Relaxed surfaces of Te6Sb3As (R3m)

Miller indices refer to the conventional cell with roughly a = 4.2 Å, c = 59.8 Å. A slab's termination, or an adsorbate's site, needn't be the most stable one. Unless it was free, the lattice is the bulk crystal's, which may come from another functional.

A (11-20) slab (4 As, 12 Sb and 24 Te atoms), relaxed in RPBE with the first 20 atoms held:
40
Lattice="7.3176 0 0 2.4392 20.4646 0 0 0 20.6173" pbc="T T F"
Te 3.659 0.04 9.252
Sb 6.098 1.789 9.252
Te 1.22 3.813 9.252
Sb 3.659 5.835 9.252
Te 6.098 7.581 9.252
Te 8.537 10.527 9.252
Sb 3.659 12.288 9.252
Te 6.098 14.307 9.252
As 8.537 16.097 9.252
Te 3.659 17.616 9.252
Te 7.318 0.04 11.365
Sb 2.439 1.789 11.365
Te 4.878 3.813 11.365
Sb 7.318 5.835 11.365
Te 2.439 7.581 11.365
Te 4.878 10.527 11.365
Sb 7.318 12.288 11.365
Te 2.439 14.307 11.365
As 4.878 16.097 11.365
Te 7.318 17.616 11.365
Te 7.209 0.283 7.056
Te 2.537 7.36 7.076
Te 4.761 10.768 7.083
Sb 2.362 1.737 7.302
Sb 7.392 5.9 7.297
Sb 7.25 12.217 7.307
Te 7.346 17.548 7.279
Te 4.875 3.814 7.354
Te 2.414 14.305 7.405
As 5.019 16.151 7.475
As 8.678 16.151 13.142
Te 6.073 14.305 13.212
Sb 6.02 1.737 13.315
Te 1.216 3.814 13.263
Sb 3.733 5.9 13.32
Sb 3.591 12.217 13.31
Te 3.688 17.548 13.339
Te 6.196 7.36 13.541
Te 8.42 10.768 13.534
Te 3.55 0.283 13.562
